Relaxed structures from a DFT study of an O vacancy near the interface of amorphous HfO2 on amorphous InGa3Zn2O8

They can include metastable forms and reference structures, such as a clean host or a free molecule. Learned potentials proposed many of the starting structures, and made any amorphous part.

A periodic cell (Ga30Hf40In10O159Zn20, charge +2), relaxed in r2SCAN:
259
Lattice="11 0 0 0 11 0 0 0 25.96" pbc="T T T"
Ga 0.933 4.843 0.132
O 0.722 1.383 0.443
Ga 1.868 9.418 0.524
O 4.276 0.039 0.686
O 4.542 5.756 0.758
O 0.591 8.102 0.836
O 10.347 5.81 0.944
O 3.49 8.488 0.941
Zn 4.795 1.911 1.016
In 9.816 2.475 1.1
O 7.758 9.996 1.26
Zn 7.226 8.016 1.535
Zn 7.311 0.883 1.633
O 7.202 5.877 1.637
O 1.875 5.505 1.663
In 9.851 9.868 1.743
Zn 5.696 4.588 2.004
O 1.155 10.405 1.95
O 6.251 2.664 2.142
Ga 4.553 9.784 2.087
Ga 1.488 1.329 2.174
Ga 0.577 6.77 2.223
O 9.132 7.747 2.188
O 3.246 2.061 2.366
O 0.634 3.064 2.436
Ga 8.93 5.639 2.364
In 3.548 6.815 2.441
O 9.375 0.892 2.469
O 8.967 3.776 2.587
Zn 2.649 3.913 2.719
O 5.395 8.039 2.765
O 5.807 0.064 2.963
O 1.774 7.773 3.237
O 4.25 5.037 3.455
O 3.392 10.105 3.513
Zn 7.593 2.859 3.596
O 10.553 5.885 3.602
Ga 1.539 9.63 3.708
Zn 4.071 0.931 3.798
O 10.441 9.647 3.847
Ga 0.155 4.096 3.919
O 1.233 0.788 4.121
O 7.954 6.205 4.163
Ga 6.439 7.481 4.17
Ga 6.881 10.556 4.334
In 9.475 7.832 4.358
O 7.583 8.896 4.383
In 10.109 0.821 4.476
O 1.913 4.262 4.602
O 8.015 0.983 4.899
O 6.564 3.586 5.024
O 10.214 2.994 5.052
Ga 3.426 5.143 5.222
O 3.413 6.956 5.318
Ga 7.193 5.174 5.542
O 5.898 6.529 5.613
O 1.414 9.292 5.593
O 3.964 1.401 5.707
O 6.107 10.651 5.983
In 1.826 1.081 6.109
Zn 5.1 2.954 6.168
Ga 2.228 7.849 6.208
O 9.781 7.796 6.412
O 10.722 0.33 6.562
Ga 7.473 0.924 6.725
Ga 10.45 3.361 6.84
O 4.126 4.491 6.824
Zn 10.82 9.363 6.778
Ga 4.651 10.991 6.998
O 7.9 5.167 7.232
O 1.093 2.621 7.289
Zn 5.6 7.065 7.346
O 10.505 5.103 7.353
O 2.876 10.701 7.36
O 6.299 2.132 7.48
O 9.094 2.284 7.603
Ga 9.062 6.606 7.636
O 8.32 10.682 7.824
O 1.777 7.484 7.902
O 7.315 7.648 8.162
Ga 9.894 0.609 8.296
Zn 0.784 5.834 8.504
O 5.597 10.489 8.53
In 7.656 3.535 8.646
O 0.264 9.848 8.709
Ga 4.147 4.61 8.785
O 4.459 6.661 8.795
Ga 7.289 9.424 8.825
Zn 1.744 2.599 9.03
Ga 2.122 10.207 8.969
O 3.759 2.79 9.11
Zn 5.435 1.495 9.242
O 10.082 6.882 9.24
O 5.964 4.618 9.464
Ga 2.781 7.336 9.544
O 2.358 5.42 9.644
O 3.368 9.106 9.733
O 1.92 0.722 9.945
O 9.869 1.013 10.106
O 7.134 2.022 10.069
In 6.235 6.634 10.147
Ga 10.604 8.691 10.073
O 8.833 9.32 10.136
O 8.783 4.142 10.423
O 6.32 8.851 10.422
O 1.207 7.781 10.625
Ga 9.457 5.848 10.728
O 1.126 3.087 10.76
Ga 4.77 9.875 10.761
O 4.815 0.692 10.872
Ga 8.246 0.893 11.038
Zn 0.486 0.443 11.182
In 3.258 1.957 11.24
O 8.031 6.844 11.166
Ga 1.813 4.73 11.5
Zn 7.188 3.455 11.552
O 3.546 3.984 11.665
O 10.907 5.26 11.674
Ga 7.85 8.796 11.687
O 4.98 6.674 11.811
O 0.025 9.6 11.87
In 10.206 3.118 12.018
O 7.593 10.656 12.22
O 8.278 2.081 12.502
Ga 4.697 5.055 12.53
Ga 1.064 8.015 12.514
O 4.493 9.341 12.465
O 10.899 1.285 12.825
O 2.06 6.292 12.819
O 2.686 0.863 12.909
O 6.232 4.165 12.959
Zn 5.643 7.99 13.212
O 1.268 3.702 13.298
O 10.51 7.355 13.378
O 7.539 8.203 13.379
Zn 10.318 10.405 13.479
Zn 3.393 10.191 13.673
O 9.676 4.165 13.822
Hf 0.207 5.491 13.883
Hf 7.347 0.795 14.097
Hf 1.486 1.905 14.114
O 2.034 8.592 14.071
O 4.285 5.235 14.371
Zn 8.863 7.394 14.541
O 5.663 2.031 14.699
Hf 3.137 6.91 14.722
O 8.875 10.664 14.732
Hf 5.757 4.025 15.038
O 4.882 7.916 14.988
O 0.524 10.849 15.046
O 8.388 2.121 15.344
O 6.072 10.61 15.259
O 1.639 5.633 15.369
O 2.946 2.384 15.498
O 7.357 5.048 15.594
O 10.066 5.918 15.626
O 3.258 10.55 15.556
O 0.27 2.276 15.716
Hf 9.154 4.034 15.842
Hf 9.892 0.853 16.093
Hf 4.566 0.97 16.119
O 7.925 7.842 16.173
Hf 1.51 9.471 16.177
Hf 6.15 8.861 16.416
O 2.655 7.668 16.602
O 10.961 8.096 16.691
O 5.397 3.985 17.015
Hf 1.802 2.998 17.147
O 10.965 4.131 17.105
Hf 0.685 6.209 17.088
O 10.158 10.384 17.473
O 5.949 1.239 17.584
O 5.47 7.212 17.564
O 8.442 4.285 17.747
Hf 9.128 8.499 17.734
Hf 6.867 5.657 17.78
O 9.506 1.848 17.867
O 3.492 1.89 17.888
O 7.497 9.727 17.852
O 4.928 9.753 17.889
O 2.134 10.064 17.921
O 2.201 4.823 18.015
Hf 3.679 8.102 18.42
O 1.035 1.756 18.536
O 8.252 6.861 18.693
Hf 5.284 2.87 18.772
Hf 10.053 3.661 18.925
O 10.766 5.775 18.928
O 1.66 7.515 18.988
Hf 10.104 0.434 19.222
Hf 6.423 10.966 19.177
Hf 2.697 0.498 19.307
O 6.099 4.793 19.41
O 10.146 8.454 19.532
O 3.849 6.48 19.668
O 6.925 2.123 19.779
Hf 1.803 5.623 19.917
O 4.651 0.949 19.977
O 3.283 9.436 20.087
O 8.379 10.824 20.075
O 0.791 10.813 20.197
O 0.759 3.893 20.32
O 8.892 4.553 20.322
O 9.88 2.086 20.446
O 4.205 3.463 20.416
Hf 9.485 6.528 20.451
Hf 0.981 8.788 20.496
O 6.154 9.753 20.873
O 2.402 1.595 21.12
Hf 4.773 5.349 21.146
Hf 7.609 3.276 21.269
O 0.425 6.802 21.279
O 8.063 7.701 21.311
Hf 0.594 2.268 21.5
O 2.688 5.605 21.744
Hf 4.401 9.063 21.843
Hf 8.11 9.651 21.751
O 10.28 9.46 21.907
Hf 4.249 2.019 21.961
O 6.665 4.937 21.981
O 5.304 7.199 22.015
O 2.3 8.461 22.137
O 6.256 2.164 22.516
O 4.303 10.978 22.52
O 9.155 5.779 22.56
O 8.737 2.799 22.902
O 4.275 3.978 22.88
Hf 7.247 6.723 22.947
O 0.558 3.454 23.11
Hf 1.659 6.786 23.052
O 0.456 0.935 23.224
O 7.126 8.785 23.411
O 8.695 10.767 23.455
Hf 10.687 10.154 23.697
Hf 9.751 4.327 23.791
O 3.227 1.733 24.005
O 0.367 8.223 23.975
O 4.243 8.937 24.015
Hf 7.146 2.261 24.399
O 3.105 6.35 24.427
O 0.329 5.802 24.506
O 5.793 5.987 24.459
Hf 3.991 10.891 24.544
O 6.124 0.36 24.725
Hf 1.33 2.137 24.661
Hf 4.168 4.481 24.745
O 8.417 6.85 24.812
O 1.963 10.375 24.945
O 8.094 4.016 24.982
Hf 7.535 9.968 25.063
Hf 4.624 7.469 25.329
O 5.47 3.047 25.429
Hf 10.23 7.384 25.398
O 10.724 3.487 25.498
O 2.382 3.796 25.48
O 9.673 9.482 25.497
Zn 7.24 5.53 25.73
O 8.274 1.391 25.894
O 6.252 8.48 25.891

A periodic cell (Ga30Hf40In10O159Zn20, charge +1, net moment 1 μB), relaxed in r2SCAN:
259
Lattice="11 0 0 0 11 0 0 0 25.96" pbc="T T T"
Ga 0.923 4.841 0.14
O 0.72 1.38 0.428
Ga 1.866 9.406 0.521
O 4.272 0.035 0.673
O 4.534 5.754 0.748
O 0.621 8.064 0.797
O 10.336 5.8 0.937
O 3.493 8.487 0.935
Zn 4.791 1.909 1.022
In 9.803 2.476 1.099
O 7.745 10.002 1.251
Zn 7.224 8.022 1.544
Zn 7.31 0.891 1.643
O 7.197 5.885 1.636
O 1.869 5.5 1.665
In 9.838 9.875 1.749
O 1.13 10.395 1.931
Zn 5.694 4.593 2.024
O 6.253 2.662 2.13
Ga 4.548 9.786 2.087
Ga 1.474 1.324 2.169
Ga 0.565 6.768 2.216
O 9.149 7.754 2.165
O 3.235 2.054 2.349
O 0.619 3.062 2.421
Ga 8.92 5.633 2.371
O 9.36 0.896 2.464
In 3.536 6.82 2.465
O 8.946 3.772 2.577
Zn 2.65 3.906 2.71
O 5.389 8.043 2.756
O 5.795 0.065 2.963
O 1.75 7.788 3.216
O 4.249 5.024 3.443
O 3.374 10.108 3.497
Zn 7.585 2.852 3.61
O 10.545 5.878 3.595
Ga 1.522 9.637 3.705
Zn 4.06 0.933 3.798
O 10.435 9.655 3.849
Ga 0.156 4.09 3.916
O 1.226 0.787 4.105
O 7.946 6.216 4.161
Ga 6.432 7.495 4.172
O 7.588 8.907 4.344
Ga 6.872 10.565 4.338
In 9.478 7.833 4.359
In 10.1 0.825 4.482
O 1.915 4.235 4.592
O 8 1 4.898
O 10.205 2.998 5.049
O 6.544 3.608 5.013
Ga 3.425 5.122 5.22
O 3.377 6.938 5.243
Ga 7.178 5.19 5.55
O 5.888 6.558 5.624
O 1.421 9.291 5.589
O 3.976 1.386 5.707
O 6.125 10.622 6.002
In 1.83 1.087 6.104
Zn 5.1 2.947 6.163
Ga 2.265 7.862 6.204
O 9.773 7.812 6.416
O 10.727 0.337 6.567
Ga 7.475 0.922 6.732
Ga 10.454 3.37 6.837
O 4.122 4.487 6.828
Zn 10.832 9.369 6.777
Ga 4.653 10.967 7.001
O 7.894 5.176 7.237
O 1.103 2.642 7.284
O 10.507 5.118 7.341
Zn 5.604 7.138 7.351
O 2.874 10.692 7.361
O 6.305 2.139 7.482
O 9.107 2.294 7.613
Ga 9.072 6.606 7.632
O 8.326 10.695 7.845
O 1.804 7.483 7.897
O 7.324 7.655 8.184
Ga 9.905 0.622 8.304
Zn 0.8 5.839 8.484
O 5.599 10.487 8.549
In 7.66 3.539 8.643
O 0.269 9.85 8.718
Ga 4.16 4.613 8.784
O 4.471 6.662 8.799
Ga 7.299 9.432 8.839
Zn 1.745 2.599 9.028
Ga 2.127 10.209 8.972
O 3.762 2.793 9.124
Zn 5.437 1.494 9.238
O 10.094 6.884 9.244
O 5.97 4.61 9.497
Ga 2.794 7.34 9.547
O 2.361 5.426 9.653
O 3.372 9.111 9.747
O 1.929 0.724 9.955
O 9.873 1.023 10.123
O 7.139 2.02 10.069
In 6.249 6.636 10.144
Ga 10.612 8.688 10.072
O 8.845 9.323 10.155
O 8.793 4.139 10.436
O 6.33 8.853 10.441
O 1.215 7.787 10.633
Ga 9.466 5.851 10.724
O 1.123 3.09 10.763
Ga 4.781 9.883 10.76
O 4.835 0.7 10.89
Ga 8.243 0.89 11.041
Zn 0.49 0.446 11.187
In 3.268 1.96 11.235
O 8.042 6.842 11.181
Zn 7.174 3.453 11.538
Ga 1.814 4.737 11.488
O 3.542 3.985 11.682
O 10.915 5.268 11.682
Ga 7.859 8.791 11.697
O 4.992 6.678 11.816
O 0.037 9.607 11.883
In 10.198 3.118 12.001
O 7.602 10.654 12.234
O 8.266 2.082 12.51
Ga 4.702 5.059 12.525
Ga 1.07 8.024 12.518
O 4.495 9.348 12.467
O 10.9 1.295 12.836
O 2.066 6.303 12.828
O 2.691 0.873 12.914
O 6.233 4.163 12.963
Zn 5.644 7.996 13.21
O 1.277 3.713 13.305
O 10.519 7.364 13.39
O 7.54 8.206 13.392
Zn 10.317 10.41 13.481
Zn 3.396 10.199 13.67
O 9.684 4.161 13.822
Hf 0.211 5.494 13.88
Hf 7.352 0.797 14.094
Hf 1.49 1.921 14.106
O 2.04 8.598 14.081
O 4.287 5.236 14.372
Zn 8.868 7.399 14.542
O 5.667 2.03 14.698
Hf 3.139 6.908 14.72
O 8.875 10.665 14.739
Hf 5.756 4.025 15.033
O 4.883 7.916 14.991
O 0.519 10.839 15.054
O 8.396 2.124 15.346
O 6.072 10.611 15.264
O 1.64 5.635 15.371
O 2.954 2.391 15.499
O 7.353 5.051 15.592
O 10.065 5.922 15.626
O 3.261 10.554 15.557
O 0.285 2.266 15.723
Hf 9.152 4.039 15.835
Hf 9.896 0.852 16.094
Hf 4.568 0.974 16.117
O 7.924 7.843 16.175
Hf 1.517 9.468 16.169
Hf 6.149 8.86 16.414
O 2.657 7.663 16.605
O 10.963 8.098 16.694
O 5.398 3.979 17.015
Hf 1.802 2.996 17.146
O 10.963 4.13 17.099
Hf 0.684 6.21 17.085
O 10.145 10.384 17.479
O 5.947 1.234 17.586
O 5.469 7.208 17.564
O 8.44 4.283 17.742
Hf 9.125 8.498 17.735
Hf 6.863 5.653 17.78
O 9.506 1.847 17.87
O 3.491 1.889 17.889
O 4.927 9.745 17.894
O 7.493 9.722 17.859
O 2.136 10.064 17.918
O 2.197 4.823 18.014
Hf 3.677 8.098 18.421
O 1.034 1.754 18.535
O 8.248 6.858 18.692
Hf 5.282 2.867 18.774
Hf 10.051 3.659 18.92
O 10.762 5.774 18.924
O 1.658 7.514 18.988
Hf 10.101 0.432 19.224
Hf 6.42 10.963 19.181
Hf 2.694 0.496 19.307
O 6.095 4.79 19.409
O 10.143 8.451 19.533
O 3.844 6.474 19.667
O 6.924 2.12 19.776
Hf 1.799 5.623 19.916
O 4.648 0.945 19.976
O 3.279 9.433 20.088
O 8.377 10.824 20.077
O 0.791 10.809 20.193
O 0.754 3.892 20.314
O 8.885 4.549 20.311
O 9.877 2.085 20.446
O 4.203 3.46 20.417
Hf 9.481 6.523 20.45
Hf 0.978 8.785 20.5
O 6.152 9.753 20.878
O 2.396 1.598 21.116
Hf 4.767 5.345 21.152
Hf 7.606 3.274 21.268
O 0.423 6.798 21.275
O 8.062 7.699 21.307
Hf 0.588 2.27 21.502
O 2.681 5.6 21.743
Hf 4.396 9.061 21.846
Hf 8.114 9.647 21.755
O 10.284 9.463 21.904
Hf 4.241 2.019 21.968
O 6.661 4.933 21.978
O 5.303 7.197 22.009
O 2.296 8.456 22.139
O 6.25 2.16 22.506
O 9.152 5.771 22.541
O 4.29 10.977 22.515
O 8.73 2.803 22.9
O 4.271 3.979 22.883
Hf 7.246 6.72 22.946
O 0.543 3.46 23.104
Hf 1.653 6.779 23.057
O 0.453 0.936 23.219
O 7.14 8.779 23.411
O 8.7 10.765 23.452
Hf 10.691 10.151 23.702
Hf 9.737 4.336 23.798
O 3.216 1.729 23.998
O 0.349 8.211 23.959
O 4.249 8.935 24.012
Hf 7.136 2.256 24.396
O 3.106 6.357 24.417
O 0.324 5.797 24.501
O 5.791 5.985 24.452
Hf 3.977 10.886 24.543
O 6.113 0.354 24.705
Hf 1.32 2.146 24.657
Hf 4.166 4.485 24.754
O 8.423 6.811 24.793
O 1.951 10.355 24.931
O 8.083 4.007 24.985
Hf 7.532 9.978 25.066
Hf 4.626 7.469 25.34
O 5.462 3.039 25.416
Hf 10.223 7.38 25.4
O 10.715 3.484 25.493
O 2.374 3.802 25.47
O 9.671 9.473 25.494
Zn 7.228 5.523 25.735
O 8.267 1.372 25.874
O 6.268 8.466 25.876

A periodic cell (Ga30Hf40In10O159Zn20, charge +2), relaxed in r2SCAN:
259
Lattice="11 0 0 0 11 0 0 0 25.96" pbc="T T T"
Ga 0.898 4.851 0.094
O 0.691 1.326 0.384
Ga 1.854 9.392 0.502
O 4.269 0.026 0.681
O 4.543 5.739 0.714
O 10.317 5.809 0.931
O 0.574 8.087 0.859
O 3.488 8.477 0.918
Zn 4.803 1.897 1.03
In 9.801 2.447 1.068
O 7.72 10.019 1.26
Zn 7.301 0.899 1.645
O 1.844 5.508 1.607
O 7.17 5.834 1.636
Zn 7.166 8.032 1.586
In 9.812 9.857 1.739
O 1.153 10.376 1.935
Zn 5.681 4.562 2.015
Ga 1.466 1.278 2.128
Ga 4.536 9.778 2.091
O 6.293 2.657 2.159
Ga 0.577 6.759 2.235
O 9.066 7.748 2.158
O 3.218 2.034 2.331
O 0.585 2.997 2.345
Ga 8.893 5.692 2.353
In 3.549 6.791 2.351
O 9.366 0.888 2.464
Zn 2.532 3.871 2.588
O 9.06 3.815 2.657
O 5.37 8.024 2.804
O 5.767 0.072 2.962
O 1.811 7.725 3.264
O 4.154 5.002 3.363
O 3.373 10.085 3.517
Zn 7.627 2.899 3.643
O 10.504 5.926 3.583
Ga 1.529 9.605 3.696
Zn 4.032 0.924 3.795
Ga 10.934 4.036 3.776
O 10.43 9.618 3.818
O 1.224 0.757 4.105
O 7.897 6.249 4.191
Ga 6.385 7.535 4.278
O 7.57 8.939 4.34
Ga 6.867 10.597 4.323
O 1.721 4.206 4.439
In 9.43 7.829 4.366
In 10.102 0.794 4.475
O 8.009 1.011 4.89
O 10.175 2.946 5.047
O 6.58 3.672 5.02
Ga 3.23 4.988 5.039
O 3.347 6.801 5.493
Ga 7.169 5.253 5.631
O 1.36 9.253 5.577
O 3.959 1.387 5.7
O 5.984 6.684 5.812
O 6.117 10.687 5.977
In 1.825 1.073 6.095
Zn 5.125 2.953 6.145
Ga 2.095 7.793 6.202
O 9.79 7.783 6.416
O 10.729 0.327 6.556
O 4.052 4.449 6.574
Ga 7.475 0.939 6.727
Ga 10.472 3.374 6.814
Zn 10.765 9.377 6.786
Zn 4.599 6.309 7.042
Ga 4.641 10.953 6.98
O 1.107 2.61 7.287
O 7.929 5.15 7.296
O 10.532 5.104 7.336
O 2.865 10.668 7.33
O 6.328 2.177 7.475
O 9.131 2.284 7.601
Ga 9.019 6.667 7.697
O 8.34 10.693 7.815
O 1.819 7.428 7.934
Ga 9.908 0.631 8.3
O 7.452 7.639 8.285
Zn 0.774 5.802 8.529
O 5.609 10.518 8.512
In 7.706 3.521 8.658
O 0.272 9.834 8.702
Ga 7.315 9.426 8.804
O 4.416 6.419 8.936
Zn 1.76 2.6 9.021
Ga 2.136 10.163 8.95
Zn 5.476 1.459 9.229
O 3.79 2.779 9.154
O 10.136 6.885 9.273
Ga 4.174 4.543 9.577
Ga 2.769 7.309 9.611
O 3.425 9.063 9.664
O 6.1 4.552 9.783
O 2.242 5.437 9.791
O 1.943 0.682 9.931
O 7.18 1.972 10.034
In 6.35 6.717 9.974
O 9.903 1.044 10.115
Ga 10.61 8.703 10.086
O 8.868 9.382 10.175
O 8.861 4.129 10.425
O 6.352 8.908 10.42
O 1.233 7.862 10.664
Ga 4.773 9.871 10.745
O 1.259 3.045 10.812
Ga 9.485 5.857 10.75
O 4.831 0.689 10.88
Ga 8.267 0.877 11.043
Zn 0.504 0.451 11.179
In 3.252 1.931 11.234
O 8.072 6.862 11.189
Zn 7.151 3.488 11.482
O 3.713 4.12 11.482
Ga 1.818 4.742 11.579
O 10.913 5.224 11.716
O 5.093 6.723 11.719
Ga 7.873 8.805 11.693
O 0.032 9.638 11.908
In 10.173 3.116 12.002
O 7.609 10.67 12.25
O 4.421 9.316 12.431
O 8.265 2.105 12.486
Ga 4.837 5.154 12.527
Ga 1.067 8.063 12.545
O 10.949 1.337 12.829
O 2.074 6.337 12.838
O 2.758 0.911 12.956
O 6.279 4.155 12.996
Zn 5.646 8.024 13.174
O 1.416 3.766 13.304
O 10.516 7.36 13.38
O 7.536 8.231 13.39
Zn 10.318 10.451 13.49
Zn 3.425 10.204 13.696
O 9.768 4.114 13.861
Hf 0.222 5.511 13.903
Hf 7.359 0.823 14.096
Hf 1.531 1.96 14.117
O 2.033 8.615 14.105
O 4.287 5.259 14.323
Zn 8.867 7.428 14.536
O 5.678 2.045 14.71
Hf 3.141 6.932 14.726
O 8.879 10.69 14.746
Hf 5.733 4.032 15.045
O 4.889 7.935 14.964
O 0.521 10.847 15.049
O 8.415 2.145 15.345
O 6.071 10.625 15.252
O 1.648 5.65 15.385
O 2.994 2.433 15.509
O 7.337 5.061 15.6
O 10.057 5.943 15.622
O 3.257 10.573 15.567
O 0.345 2.258 15.743
Hf 9.134 4.066 15.846
Hf 9.913 0.873 16.096
Hf 4.573 0.985 16.124
O 7.925 7.862 16.17
Hf 1.506 9.483 16.18
Hf 6.151 8.876 16.406
O 2.663 7.685 16.609
O 10.961 8.108 16.698
O 5.384 4 17.025
O 10.958 4.142 17.093
Hf 0.681 6.222 17.096
Hf 1.813 3.01 17.16
O 10.153 10.399 17.476
O 5.952 1.251 17.589
O 5.465 7.223 17.553
Hf 9.123 8.514 17.733
O 8.432 4.296 17.754
Hf 6.854 5.667 17.787
O 3.491 1.893 17.895
O 9.512 1.861 17.868
O 7.493 9.739 17.852
O 4.929 9.762 17.89
O 2.13 10.077 17.928
O 2.193 4.84 18.021
Hf 3.677 8.113 18.42
O 1.037 1.778 18.559
O 8.244 6.874 18.69
Hf 5.28 2.878 18.779
Hf 10.052 3.672 18.92
O 10.758 5.785 18.927
O 1.655 7.525 18.99
Hf 10.095 0.444 19.225
Hf 6.419 10.973 19.178
Hf 2.692 0.507 19.311
O 6.092 4.801 19.415
O 10.14 8.466 19.533
O 3.844 6.489 19.669
O 6.922 2.129 19.779
Hf 1.797 5.637 19.922
O 4.649 0.957 19.98
O 3.276 9.446 20.089
O 8.374 10.83 20.082
O 0.779 10.825 20.203
O 0.751 3.907 20.321
O 8.885 4.561 20.315
O 9.866 2.099 20.444
O 4.195 3.471 20.415
Hf 9.476 6.537 20.447
Hf 0.973 8.799 20.496
O 6.149 9.761 20.876
O 2.398 1.601 21.123
Hf 4.764 5.355 21.151
Hf 7.607 3.282 21.263
O 0.416 6.812 21.278
O 8.056 7.712 21.307
Hf 0.587 2.273 21.487
O 2.681 5.616 21.748
Hf 4.396 9.073 21.835
Hf 8.105 9.658 21.759
O 10.275 9.461 21.918
Hf 4.242 2.026 21.961
O 6.657 4.939 21.977
O 5.298 7.207 22.01
O 2.287 8.473 22.14
O 6.248 2.168 22.512
O 9.144 5.781 22.543
O 4.294 10.986 22.518
O 8.724 2.798 22.9
O 4.267 3.982 22.883
Hf 7.242 6.724 22.935
O 0.539 3.457 23.098
Hf 1.644 6.798 23.05
O 0.453 0.932 23.206
O 7.119 8.784 23.416
O 8.689 10.768 23.467
Hf 10.683 10.157 23.705
Hf 9.728 4.333 23.781
O 3.216 1.734 24.007
O 0.356 8.226 23.996
O 4.247 8.944 23.999
Hf 7.13 2.264 24.393
O 5.786 5.985 24.434
O 3.086 6.351 24.425
O 0.3 5.807 24.487
Hf 3.978 10.895 24.541
Hf 1.312 2.141 24.64
O 6.113 0.362 24.721
Hf 4.15 4.476 24.752
O 8.407 6.833 24.795
O 1.962 10.343 24.925
O 8.077 4.017 24.979
Hf 7.518 9.969 25.07
Hf 4.63 7.47 25.287
O 5.455 3.043 25.443
Hf 10.202 7.383 25.41
O 10.706 3.48 25.48
O 2.361 3.794 25.477
O 9.654 9.476 25.508
Zn 7.217 5.535 25.724
O 8.262 1.393 25.886
O 6.249 8.463 25.902
